Relaxed structures: Lu3Re on amorphous HfO2

The learned potential PET-MAD made the oxide and the electrode by melting and quenching. DFT then relaxed the atoms toward forces of 0.1 eV/Å.

A periodic stack of oxide and electrode (Hf42Lu35O84Re12), relaxed in r2SCAN:
173
Lattice="10.5 0 0 0 10.5 0 0 0 25.5715" pbc="T T T"
Hf 3.674 6.079 0.227
Hf 5.102 0.565 0.387
O 8.612 3.263 0.684
O 1.042 2.614 0.883
O 6.614 9.542 1.031
Hf 6.596 7.469 1.081
O 10.464 8.111 1.074
O 8.626 0.803 1.451
O 0.36 5.053 1.507
O 1.523 10.496 1.606
O 5.197 6.261 1.74
O 2.691 7.271 1.745
O 3.257 4.71 1.764
O 4.287 9.938 1.916
Hf 10.095 9.97 1.934
O 5.641 1.544 2.2
O 8.384 7.042 2.267
Hf 1.743 3.681 2.427
Hf 10.385 6.687 2.491
Hf 8.834 2.489 2.665
Hf 2.684 9.186 2.696
Hf 6.448 10.223 3.057
Hf 3.838 6.033 3.279
O 6.215 8.098 3.295
O 8.532 9.488 3.299
O 10.188 0.866 3.543
O 2.688 2.236 3.513
O 0.648 8.4 3.482
O 0.098 3.32 3.599
O 8.002 3.954 3.669
Hf 4.68 2.202 3.808
O 4.926 4.245 3.833
O 7.567 1.331 3.882
O 2.018 5.311 4.014
O 3.638 8.025 4.06
Hf 8.101 7.719 4.235
O 9.586 6.23 4.373
O 4.974 0.286 4.519
O 2.082 10.264 4.551
Hf 1.109 1.617 4.962
Hf 9.393 4.207 5.101
Hf 8.765 0.288 5.152
O 6.963 9.477 5.201
Hf 5.245 8.106 5.275
O 4.392 6.152 5.39
Hf 0.942 8.861 5.5
Hf 5.923 4.744 5.558
O 6.884 6.742 5.633
O 9.659 2.293 5.669
O 5.423 2.547 5.744
O 9.357 8.597 5.747
O 2.049 3.082 6.041
Hf 2.15 5.445 6.085
O 0.182 0.142 6.234
O 7.82 4.383 6.382
O 1.842 7.348 6.368
Hf 5.745 0.521 6.629
O 0.157 5.085 6.614
O 7.771 0.805 6.927
O 4.832 9.142 6.872
Lu 8.744 6.437 7.193
Lu 3.794 3.002 7.329
Lu 7.55 2.875 8.073
Lu 9.308 9.946 8.113
Lu 0.353 3.948 8.537
Lu 4.437 9.018 8.991
Re 4.869 1.425 9.291
Lu 5.733 5.415 9.261
Re 8.17 7.542 9.634
Lu 1.815 0.72 9.692
Lu 0.671 7.71 9.688
Re 8.631 5.104 9.883
Lu 3.243 3.523 10.539
Lu 7.095 10.321 10.577
Lu 9.192 2.333 10.908
Re 6.228 2.776 10.861
Re 6.096 7.701 10.936
Re 9.991 10.044 10.923
Lu 0.366 5.005 11.702
Lu 3.652 6.716 11.831
Lu 4.269 0.316 11.859
Lu 7.003 5.24 12.203
Lu 9.015 7.732 12.152
Lu 1.367 9.233 12.895
Re 6.705 1.588 13.015
Lu 1.257 2.045 13.031
Re 9.173 0.224 13.158
Lu 4.532 3.577 13.509
Lu 6.178 8.926 13.546
Lu 8.897 3.092 14.189
Lu 1.764 5.257 14.682
Lu 3.51 7.898 14.882
Re 0.322 0.166 15.025
Re 7.536 0.305 15.074
Lu 3.428 0.892 15.175
Lu 8.921 8.329 15.214
Lu 5.972 5.773 15.526
Lu 6.209 2.503 16.319
Re 1.335 2.896 16.308
Re 3.667 3.865 16.259
Lu 1.024 8.443 16.711
Lu 9.797 5.095 16.809
Lu 5.597 9.282 16.921
Lu 9.4 1.356 17.014
Lu 3.405 6.381 17.806
Lu 2.171 0.72 18.069
O 6.17 2.535 18.534
Lu 8.727 8.871 18.497
Hf 4.353 3.39 18.757
O 10.183 4.963 18.91
O 6.453 9.295 18.915
O 8.471 0.663 18.974
Hf 1.232 3.598 18.963
O 2.857 4.966 19.45
Hf 6.466 0.805 19.498
O 4.779 7.115 19.478
O 7.799 7.096 19.454
O 2.862 2.231 19.705
Hf 10.129 0.831 20.077
O 1.559 0.101 20.239
Hf 9.248 6.02 20.292
O 5.325 4.517 20.369
O 9.713 9.234 20.5
O 0.137 2.747 20.581
Hf 6.323 8.019 20.57
Hf 3.938 5.975 20.946
Hf 1.241 8.636 20.882
O 4.925 0.697 20.968
O 7.152 1.947 21.059
O 8.501 4.355 21.207
Hf 3.031 0.927 21.43
O 2.186 6.901 21.377
O 7.011 9.828 21.419
Hf 6.596 3.789 21.665
O 2.959 9.459 21.923
O 10.216 6.274 22.008
O 7.876 7.444 21.963
O 9.602 0.857 22.068
O 4.927 7.505 22.089
Hf 9.658 2.922 22.403
O 3.349 4.792 22.527
Hf 8.848 9.327 22.461
Hf 6.34 0.903 22.732
O 0.418 8.863 22.72
O 5.164 2.677 22.815
O 0.758 3.95 23.042
Hf 1.509 5.771 22.986
O 2.436 1.704 23.195
O 6.752 5.099 23.154
O 7.738 2.53 23.367
Hf 8.551 6.348 23.595
Hf 3.927 8.6 23.588
O 7.779 10.436 23.817
O 4.991 10.309 23.941
Hf 3.624 3.325 23.988
O 9.002 4.403 24.027
O 2.511 7.176 24.233
O 9.015 8.203 24.198
O 10.311 2.13 24.359
O 0.128 6.253 24.541
Hf 0.582 8.344 24.72
O 2.3 9.633 24.691
Hf 7.002 4.021 24.905
O 2.258 4.658 24.899
Hf 8.593 1.257 25.079
O 4.95 4.438 25.099
O 4.965 7.61 25.132
Hf 1.573 0.975 25.166
Hf 0.141 4.12 25.216
O 6.494 1.855 25.279
O 10.258 10.314 25.332
O 7.473 6.061 25.418
O 3.512 1.765 25.522

A periodic stack of oxide and electrode (Hf42Lu35O84Re12), relaxed in r2SCAN:
173
Lattice="10.5 0 0 0 10.5 0 0 0 25.2492" pbc="T T T"
O 0.363 0.93 0.032
Hf 7.089 0.604 0.175
O 4.213 1.399 0.412
Hf 4.88 3.424 0.416
O 9.326 8.033 0.604
O 6.804 2.467 0.862
Hf 2.277 7.598 1.231
O 3.478 9.493 1.25
O 0.768 5.972 1.266
O 8.908 10.452 1.273
O 6.839 7.112 1.544
Hf 5.281 8.562 1.573
O 1.98 1.242 1.838
O 9.387 3.413 1.812
O 5.926 0.017 2.078
Hf 0.002 1.456 2.058
O 4.166 3.01 2.318
O 6.142 4.655 2.503
O 3.815 7.098 2.466
Hf 9.632 8.641 2.542
Hf 3.906 1.013 2.57
Hf 7.565 3.159 2.633
O 1.122 8.379 2.647
O 9.169 6.655 2.909
Hf 4.005 4.959 2.962
Hf 10.361 4.952 2.963
O 1.893 4.698 3.279
O 0.049 0.007 3.422
Hf 7.082 6.346 3.412
O 5.95 8.398 3.545
O 8.04 1.517 3.683
O 0.158 2.701 3.81
O 3.396 9.801 3.949
O 8.243 4.589 3.952
O 8.33 9.12 3.996
O 5.273 1.32 4.219
Hf 6.677 10.337 4.234
O 5.171 6.069 4.423
O 2.597 1.671 4.487
Hf 1.447 9.45 4.681
O 3.82 4.005 4.806
Hf 4.386 7.993 4.835
Hf 1.796 3.508 5.032
O 0.051 7.943 4.993
O 0.089 5.05 5.138
O 2.424 7.643 5.161
Hf 9.602 1.5 5.267
O 7.632 6.866 5.332
Hf 3.918 0.803 5.707
O 5.262 9.639 5.767
Hf 8.876 8.439 5.925
Hf 8.584 5.073 6.015
O 10.329 10.223 5.971
O 7.681 0.248 6.065
Hf 4.599 5.091 6.314
O 0.6 2.406 6.368
Hf 1.077 6.636 6.403
O 2.482 10.089 6.529
O 6.55 4.508 6.623
O 2.41 4.998 6.666
O 4.5 7.093 6.688
O 4.569 2.283 6.858
Lu 6.85 2.263 6.927
O 9.496 6.66 6.932
Lu 3.641 8.694 8.023
Lu 0.581 10.229 8.028
Lu 10.099 3.076 8.158
Lu 7.416 9.906 8.455
Lu 2.516 5.339 8.918
Lu 4.046 2.379 8.962
Lu 6.775 4.781 8.952
Lu 9.581 6.312 9.111
Re 1.376 7.785 9.147
Re 6.758 1.784 9.717
Re 9.146 1.227 10.037
Re 5.02 0.119 10.286
Lu 5.573 7.887 10.941
Lu 9.535 8.783 11
Lu 2.061 10.15 10.99
Lu 1.3 3.007 11.108
Lu 5.065 4.449 11.497
Lu 8.411 3.519 11.611
Re 7.569 6.128 11.588
Lu 2.31 6.95 11.814
Re 4.036 1.611 12.005
Lu 6.996 0.513 12.285
Re 10.041 0.84 12.252
Lu 9.898 5.805 13.237
Re 4.53 6.619 13.454
Re 2.192 1.384 13.573
Re 0.053 2.891 13.563
Lu 2.963 4.139 13.849
Lu 7.499 8.055 13.832
Lu 4.168 9.446 13.867
Lu 0.478 9.508 14.152
Lu 6.655 4.966 14.261
Lu 5.055 1.867 14.86
Lu 8.719 1.323 14.96
Lu 2.167 6.862 15.375
Re 5.247 7.273 15.652
Re 2.651 0.543 15.866
Lu 1.198 2.749 16.215
Lu 8.945 4.22 16.304
Lu 6.715 9.814 16.468
Lu 9.209 7.33 16.599
Lu 4.615 4.675 17.05
Lu 0.37 10.242 17.438
Lu 3.508 8.89 17.523
Lu 6.22 7.096 18.222
O 6.654 0.412 18.281
Lu 1.296 5.325 18.287
Hf 3.216 1.712 18.384
O 4.974 2.768 18.412
O 9.017 3.561 18.369
O 1.477 3.024 18.463
Hf 7.25 2.284 18.566
O 3.813 0.013 19.192
O 4.609 5.286 19.254
O 4.564 8.099 19.437
O 0.365 0.506 19.504
Hf 8.407 5.261 19.577
O 6.902 3.985 19.654
Hf 10.383 2.61 19.782
Hf 5.629 9.995 19.754
O 10.403 4.81 20.022
O 2.02 6.216 20.066
O 6.976 6.664 20.199
O 8.541 1.954 20.284
Hf 5.099 3.579 20.524
O 5.975 1.406 20.6
Hf 3.853 6.623 20.554
O 9.559 7.877 20.581
O 3.299 2.707 20.751
Hf 10.365 9.71 20.964
O 1.463 8.361 21.303
Hf 0.359 6.409 21.352
O 8.402 10.082 21.369
Hf 7.74 7.934 21.59
O 5.981 9.085 21.601
O 0.614 2.572 21.668
O 8.759 5.757 21.765
O 4.211 5.002 21.884
Hf 7.432 1.443 22.05
O 6.327 3.341 22.183
Hf 2.496 3.405 22.455
O 3.866 7.522 22.505
O 1.368 5.111 22.585
O 8.667 2.974 22.939
O 0.365 10.209 22.865
Hf 7.591 4.664 23.074
O 6.573 6.818 23.125
Hf 2.05 8.332 23.214
O 0.23 7.265 23.284
O 8.412 8.509 23.52
Hf 5.256 9.1 23.476
O 6.151 0.549 23.559
O 2.117 1.79 23.595
Hf 10.422 2.024 23.556
O 3.428 9.848 23.622
Hf 4.394 5.883 23.919
O 8.643 0.769 24.031
O 3.627 3.926 24.147
O 0.404 3.629 24.544
Hf 0.445 5.583 24.547
O 6.084 4.828 24.589
O 8.815 5.57 24.552
O 2.383 6.662 24.552
Hf 9.814 9.585 24.585
Hf 7.665 7.189 24.944
O 4.744 7.604 24.992
Hf 2.471 0.505 25.114
O 1.346 9.057 25.09
O 6.533 9.148 25.208

A periodic stack of oxide and electrode (Hf42Lu35O84Re12), relaxed in r2SCAN:
173
Lattice="10.5 0 0 0 10.5 0 0 0 24.3955" pbc="T T T"
O 1.348 0.918 0.278
Hf 1.365 4.83 0.269
O 7.919 3.259 0.486
O 10.122 6.122 0.861
Hf 6.317 9.642 0.933
O 4.967 2.863 1.107
O 0.066 3.416 1.118
O 7.531 5.744 1.22
O 2.248 6.443 1.295
Hf 0.681 8.207 1.288
O 4.369 0.291 1.547
O 4.858 6.44 1.516
Hf 6.806 2.024 1.639
O 10.031 9.881 1.554
O 7.846 8.177 1.699
O 2.697 3.998 1.817
Hf 0.056 1.401 1.887
Hf 8.954 4.443 1.946
O 2.335 9.266 1.9
O 7.505 0.169 2.234
O 5.573 8.702 2.635
Hf 3.741 2.352 2.726
Hf 6.554 6.794 2.704
O 1.804 1.441 2.799
O 8.606 2.533 2.782
Hf 3.46 5.608 2.848
O 0.006 8.037 3.244
Hf 3.894 9.603 3.214
Hf 8.741 9.428 3.259
O 5.677 1.728 3.367
O 9.914 5.145 3.545
O 4.421 3.982 3.713
O 7.327 5.033 3.662
O 10.013 0.506 3.787
O 3.157 7.898 4.002
O 2.025 5.754 4.227
O 5.171 6.287 4.196
O 3.623 0.779 4.355
O 7.877 7.727 4.376
Hf 1.333 1.142 4.827
Hf 8.86 2.05 4.847
Hf 1.266 7.724 4.79
O 7.633 0.07 4.947
Hf 0.753 4.304 4.924
O 2.283 2.972 4.985
Hf 8.635 5.85 5.095
Hf 5.66 1 5.277
O 7.003 2.675 5.327
Hf 5.747 4.301 5.265
O 5.045 9.313 5.373
O 1.127 9.617 5.462
Hf 4.315 7.281 5.736
O 9.36 3.928 5.798
O 0.001 6.47 5.755
O 10.052 1.371 6.341
O 7.071 5.481 6.303
O 4.851 2.603 6.385
Lu 7.204 8.896 6.401
O 4.322 5.304 6.497
O 2.524 7.545 6.63
O 1.246 4.413 6.934
Hf 2.93 3.104 7.021
Lu 0.186 10.098 7.42
Lu 3.534 9.539 7.776
Lu 10.357 2.977 7.893
Lu 0.801 6.44 7.851
Lu 7.505 5.704 8.417
Lu 4.156 5.682 8.624
Lu 5.424 2.158 8.709
Re 2.14 1.249 8.757
Re 8.854 8.25 8.869
Lu 8.098 0.561 9.097
Lu 6.129 8.67 9.497
Re 3.099 3.172 9.839
Re 9.657 6.365 10.181
Lu 1.154 8.731 10.478
Lu 8.517 3.517 10.825
Lu 1.398 5.055 10.934
Lu 3.847 0.572 11.14
Lu 0.592 1.521 11.255
Lu 5.35 4.164 11.365
Lu 3.967 7.29 11.361
Re 6.662 1.331 11.639
Lu 8.684 9.381 11.629
Lu 7.41 6.642 11.896
Re 3.097 3.356 12.723
Re 0.538 9.727 13.094
Lu 10.352 6.953 13.246
Lu 5.661 9.545 13.314
Re 2.685 5.789 13.351
Re 2.58 8.388 13.385
Re 5.293 2.125 13.543
Lu 8.545 0.956 13.937
Lu 7.533 4.069 13.859
Lu 0.532 3.635 14.048
Lu 2.359 0.911 14.218
Re 8.058 8.33 14.32
Lu 5.277 6.463 14.476
Re 4.734 0.739 15.494
Lu 3.789 3.716 15.669
Lu 10.453 9.235 15.905
Lu 1.685 6.004 16.02
Lu 3.57 8.652 16.177
Lu 8.377 6.385 16.376
Lu 6.865 9.665 16.436
Lu 6.542 2.567 16.465
Lu 2.855 1.101 17.637
Lu 9.504 2.36 17.809
O 5.521 4.081 17.778
O 1.028 5.707 18.017
O 6.644 6.394 18.049
O 4.239 8.077 18.122
O 0.402 9.436 18.086
Hf 4.53 5.979 18.261
O 9.044 7.418 18.257
O 0.989 1.85 18.483
O 7.325 2.405 18.602
O 6.98 9.615 18.636
Hf 1.681 3.847 18.703
Hf 0.456 7.434 18.824
Hf 7.361 4.474 18.954
O 9.442 4.114 19.175
O 9.255 0.84 19.446
Hf 4.572 3.141 19.378
Hf 7.41 7.773 19.414
O 2.883 10.442 19.469
O 3.109 6.439 19.712
Hf 0.634 0.093 19.768
Hf 7.232 0.761 19.77
Hf 3.628 8.453 20.017
O 5.272 1.427 20.171
O 5.424 4.907 20.162
O 1.579 8.55 20.188
O 7.903 5.979 20.348
O 5.598 7.481 20.466
O 1.169 4.399 20.623
O 10.402 6.844 20.754
O 1.423 1.549 21.133
Hf 9.702 4.915 21.124
Hf 3.477 0.984 21.239
O 7.789 3.677 21.163
O 7.646 8.882 21.191
O 4.649 9.734 21.304
Hf 2.828 5.183 21.365
O 3.808 3.249 21.497
O 10.306 9.727 21.485
O 7.631 0.896 21.775
Hf 6.546 5.274 21.84
O 3.211 7.333 22.02
Hf 1.13 8.045 22.19
Hf 5.868 8.499 22.201
O 2.27 10.002 22.402
O 9.861 3.357 22.565
Hf 8.792 9.909 22.686
O 8.389 5.752 22.788
O 1.155 5.883 22.845
Hf 0.717 1.889 22.942
Hf 7.937 2.566 22.955
O 6.082 3.663 22.991
O 5.709 6.662 23.101
O 3.906 1.224 23.281
O 9.416 1.081 23.637
O 2.021 3.243 23.557
Hf 4.225 3.174 23.617
O 3.546 5.124 23.55
O 9.993 8.309 23.692
O 7.359 8.767 23.713
O 2.06 8.274 24.096
O 4.722 8.903 24.062
Hf 3.791 6.995 24.183
O 6.698 0.914 24.347
Hf 8.476 6.965 24.321
Hf 2.95 10.205 24.352

A periodic stack of oxide and electrode (Hf42Lu35O84Re12), relaxed in r2SCAN:
173
Lattice="10.5 0 0 0 10.5 0 0 0 24.9943" pbc="T T T"
Hf 3.094 2.669 0.042
O 4.531 1.221 0.145
O 6.734 3.587 0.076
O 9.355 1.091 0.152
O 8.807 9.178 0.244
Hf 5.389 5.142 0.471
O 1.218 2.155 0.59
Hf 3.548 8 0.648
Hf 7.374 7.774 0.777
O 1.816 7.013 1.14
O 7.012 0.681 1.152
O 3.189 4.272 1.188
O 9.316 6.754 1.18
O 5.456 8.731 1.166
O 8.991 3.621 1.353
O 3.113 9.745 1.56
O 0.515 10.208 1.573
O 4.316 6.478 1.817
Hf 5.053 0.118 1.877
O 6.876 6.14 1.931
Hf 7.228 2.711 1.966
Hf 9.016 10.271 2.064
O 5.554 4.006 2.256
O 3.311 1.705 2.436
O 7.711 8.808 2.63
O 0.584 4.589 2.72
Hf 9.163 5.311 2.672
Hf 2.471 5.642 2.702
Hf 1.869 0.381 2.881
O 8.644 1.427 3.12
O 5.836 1.711 3.262
O 7.731 4.048 3.502
Hf 5.461 5.856 3.512
Hf 4.182 3.197 3.609
O 4.99 9.81 3.777
O 9.949 9.606 3.905
O 0.761 1.637 4.051
O 8.719 6.636 4.13
O 3.61 6.701 4.203
O 2.528 4.209 4.391
O 2.372 9.694 4.374
O 1.002 6.667 4.483
Hf 0.55 3.619 4.584
Hf 7.812 8.345 4.598
Hf 9.461 0.783 5.033
O 5.556 4.405 5.011
O 6.076 7.407 5.032
Hf 5.754 0.701 5.102
Hf 3.96 8.528 5.206
O 7.613 10.319 5.164
O 4.065 1.942 5.337
Hf 7.694 3.866 5.498
Hf 0.922 8.698 5.534
O 9.375 2.702 5.67
Hf 9.957 6.158 5.806
Hf 2.51 6.017 5.934
O 6.709 2.18 6.184
O 9.242 8.162 6.159
O 0.429 0.14 6.381
O 0.807 4.602 6.41
O 4.757 10.018 6.452
Lu 2.654 0.596 6.692
O 8.226 5.425 6.682
O 3.939 7.202 6.842
Lu 4.766 3.325 6.975
O 1.047 7.171 6.993
Lu 5.874 6.383 7.392
Lu 8.613 8.23 8.274
Lu 7.18 1.655 8.365
Lu 1.914 3.592 8.418
Lu 10.355 0.704 8.488
Lu 2.535 8.092 8.498
Lu 5.242 9.824 8.636
Lu 8.822 4.49 8.681
Re 4.313 1.982 9.524
Re 2.392 0.562 9.593
Re 5.634 7.306 10.046
Lu 6.01 4.19 10.221
Re 7.912 6.43 10.467
Lu 0.186 6.54 10.569
Re 8.511 2.263 10.697
Lu 3.205 5.51 10.929
Lu 7.503 9.373 11.038
Re 6.227 1.398 11.155
Lu 0.745 2.436 11.276
Lu 0.535 9.692 11.257
Lu 4.003 9.371 11.667
Re 8.881 4.446 11.761
Lu 3.684 2.294 12.342
Re 0.881 4.872 12.637
Lu 5.785 6.495 12.671
Lu 8.784 0.962 13.21
Re 5.718 0.69 13.483
Lu 9.115 6.548 13.525
Lu 6.872 3.621 13.821
Lu 1.933 7.296 13.816
Lu 1.767 0.118 14.265
Lu 3.609 4.639 14.383
Lu 7.023 8.908 14.443
Lu 0.425 3.17 14.786
Re 4.363 9.747 15.045
Re 6.686 6.308 15.268
Re 4.377 7.217 15.453
Lu 7.078 1.094 16.018
Lu 9.771 8.682 16.276
Lu 3.53 1.645 16.608
Lu 8.868 5.249 16.823
Lu 1.915 5.662 16.903
Lu 2.557 8.787 17.174
Lu 5.465 4.951 17.358
Lu 5.989 8.351 17.516
O 8.387 1.609 17.576
O 10.453 9.395 18.212
Hf 10.104 0.879 18.538
O 3.498 4.79 18.491
O 5.607 2.998 18.574
O 7.655 4.692 18.63
O 3.584 1.315 18.812
O 5.672 6.564 19.049
Hf 7.533 2.688 19.075
O 3.629 8.682 19.128
O 6.135 9.911 19.171
Hf 0.053 7.477 19.38
O 9.547 2.867 19.495
Hf 3.554 6.599 19.572
O 8.406 8.046 19.626
O 8.513 0.59 19.848
Hf 3.99 3.22 19.802
Hf 0.48 4.347 19.768
Hf 4.281 10.331 19.956
O 1.638 6 20.119
Hf 7.429 6.266 20.105
O 2.052 3.162 20.288
O 0.49 1.033 20.476
O 9.526 5.87 20.496
Hf 7.427 9.537 20.688
O 0.799 8.486 20.881
O 7.284 2.54 21.082
O 4.231 4.811 21.067
O 6.73 7.646 21.441
Hf 9.289 1.827 21.467
O 4.124 1.875 21.515
O 2.85 10.25 21.549
O 3.771 7.293 21.627
O 5.495 9.86 21.647
O 10.447 3.706 21.675
Hf 1.896 1.752 21.803
O 7.33 5.077 21.886
O 8.455 0.04 22.287
Hf 2.105 8.374 22.272
Hf 9.292 5.212 22.486
Hf 3.19 5.204 22.759
O 0.197 1.473 23.034
Hf 6.57 3.343 22.972
Hf 5.48 7.717 22.985
Hf 4.479 0.393 23.127
O 1.651 6.503 23.096
O 2.278 3.446 23.242
O 9.361 7.047 23.203
O 6.291 1.391 23.331
O 8.606 3.14 23.287
O 2.539 0.916 23.73
O 3.884 8.957 23.746
O 4.704 4.006 23.753
O 1.065 8.889 24
O 6.575 9.091 23.957
Hf 7.736 0.166 24.161
O 4.109 6.428 24.176
O 10.408 4.965 24.312
O 6.546 6.51 24.345
Hf 0.766 0.275 24.618
Hf 0.181 7 24.675
Hf 10.05 3.092 24.809

A periodic stack of oxide and electrode (Hf42Lu35O84Re12), relaxed in r2SCAN:
173
Lattice="10.5 0 0 0 10.5 0 0 0 25.6012" pbc="T T T"
Hf 1.285 1.533 0.411
Hf 10.119 8.901 0.497
Hf 7.693 1.507 0.69
O 9.627 2.43 0.75
O 7.715 5.318 0.752
O 5.775 2.361 0.856
O 8.706 7.693 1.243
O 8.693 10.277 1.195
O 0.94 10.236 1.262
O 0.019 4.898 1.432
O 6.127 10.347 1.379
O 2.659 5.608 1.465
O 6.339 7.404 1.625
O 3.571 9.585 1.612
O 5.436 4.772 1.851
O 0.744 7.758 1.859
O 1.244 2.552 2.088
Hf 7.482 8.99 2.305
O 3.77 1.684 2.645
O 7.739 2.659 2.567
Hf 9.818 3.334 2.638
Hf 7.03 5.745 2.718
Hf 1.253 5.938 2.724
Hf 5.368 3.006 2.856
Hf 1.846 9.179 2.923
Hf 4.81 10.467 3.044
O 8.873 5.06 3.39
O 1.381 0.511 3.742
Hf 2.212 2.442 3.846
O 8.708 9.45 3.836
O 1.034 4.18 3.909
O 6.079 9.142 3.892
O 6.026 1.394 4.001
O 2.089 7.345 4.088
O 9.613 1.99 4.157
O 3.478 9.564 4.238
O 6.462 4.202 4.258
O 7.473 7.054 4.272
O 3.926 3.478 4.359
Hf 10.139 0.091 4.684
Hf 7.63 2.372 4.872
O 4.721 6.185 5.079
Hf 4.13 8.005 5.339
Hf 8.768 5.839 5.351
Hf 7.463 8.887 5.503
O 0.253 5.918 5.696
O 8.174 0.457 5.834
O 1.62 2.205 5.775
Hf 0.783 7.9 5.805
O 8.953 3.836 5.853
Hf 4.759 4.436 5.915
O 9.141 7.801 6.178
O 5.626 8.72 6.427
O 6.337 2.906 6.498
Hf 0.724 3.891 6.485
O 0.323 9.984 6.469
O 2.622 8.123 6.635
O 2.808 4.514 6.753
Lu 1.887 0.821 7.414
Lu 9.063 0.22 7.908
Lu 8.044 3.837 7.874
Lu 5.553 1.84 8.261
Lu 8.993 7.193 8.432
Lu 5.843 9.059 8.551
Lu 2.634 8.088 8.747
Lu 2.744 4.681 8.914
Re 0.096 2.63 8.967
Re 3.728 0.191 9.72
Re 10.186 4.865 9.729
Re 2.259 2.14 10.048
Lu 6.094 6.023 10.11
Re 7.895 1.592 10.175
Lu 0.634 10.399 10.576
Re 8.065 3.934 10.66
Lu 5.075 3.043 10.976
Lu 0.734 7.06 11.038
Lu 7.981 9.02 11.015
Re 5.853 0.337 11.056
Lu 4.054 8.236 11.572
Lu 0.081 2.979 12.005
Lu 2.933 4.837 12.395
Lu 2.965 1.185 12.634
Lu 8.696 5.985 12.623
Re 5.887 5.144 12.915
Lu 7.294 2.447 13.048
Re 6.347 7.523 13.125
Lu 1.462 8.554 13.698
Lu 9.153 10.165 13.829
Lu 5.37 9.997 13.984
Re 1.844 2.944 14.586
Lu 0.802 5.47 14.729
Lu 4.147 6.74 14.828
Lu 4.604 3.234 14.891
Re 9.7 7.563 15.221
Re 7.434 8.358 15.249
Lu 7.114 5.424 15.494
Lu 9.731 2.585 15.587
Lu 2.575 0.425 15.775
Lu 7.073 0.894 16.102
Lu 2.134 3.74 17.231
Lu 1.741 7.888 17.211
Lu 9.411 9.472 17.267
Lu 5.419 8.735 17.417
Lu 9.3 6.183 17.739
Hf 7.58 3.289 18.196
O 1.96 2.195 18.708
Hf 1.681 0.157 18.803
O 9.102 4.256 18.989
O 8.58 8.051 19.042
O 7.652 1.424 19.187
O 5.738 3.125 19.195
Lu 5.095 5.245 19.155
O 0.305 6.219 19.402
O 5.086 7.458 19.376
O 5.953 9.733 19.407
O 10.222 10.251 19.469
O 1.949 8.721 19.597
O 3.589 0.496 19.831
Hf 5.648 1.268 20.026
O 3.164 4.477 20.075
Hf 10.445 8.077 20.083
Hf 3.936 8.928 20.225
O 6.83 5.877 20.343
Hf 7.008 7.903 20.363
Hf 8.747 0.537 20.587
Hf 2.646 2.491 20.605
Hf 9.872 4.853 20.757
O 0.689 3.294 21.025
O 9.107 6.8 21.382
O 8.101 9.368 21.442
O 4.489 2.192 21.482
O 3.182 7.577 21.619
O 6.934 1.105 21.712
O 8.123 4.019 21.65
Hf 2.75 5.522 21.814
O 5.155 9.268 21.896
O 4.802 5.643 22.014
O 0.431 8.733 22.007
O 1.989 0.982 22.071
O 9.541 1.497 22.06
O 0.779 5.807 22.099
Hf 6.796 5.419 22.351
O 6.66 7.486 22.466
O 2.624 3.513 22.65
Hf 0.733 2.447 22.977
Hf 7.909 2.467 23.083
Hf 6.861 9.824 23.114
Hf 4.591 7.516 23.205
O 6.023 3.507 23.317
Hf 10.056 7.136 23.258
Hf 1.595 9.786 23.252
Hf 4.265 2.405 23.505
O 9.642 3.481 23.557
O 3.032 6.226 23.837
O 5.309 0.697 23.886
O 8.391 5.868 23.922
O 3.344 9.067 24.063
O 0.523 0.725 24.236
O 7.823 0.749 24.29
O 8.606 8.468 24.307
O 5.78 6.048 24.468
O 0.705 8.446 24.487
O 5.861 8.708 24.642
O 0.359 5.863 24.688
O 1.244 3.297 24.899
O 7.691 3.228 25.042
O 3.978 3.864 24.99
O 3.098 1.177 25.083
Hf 2.265 5.049 25.22
Hf 9.454 4.494 25.302
Hf 7.309 7.191 25.287
Hf 4.433 10.128 25.424
Hf 5.927 4.234 25.52
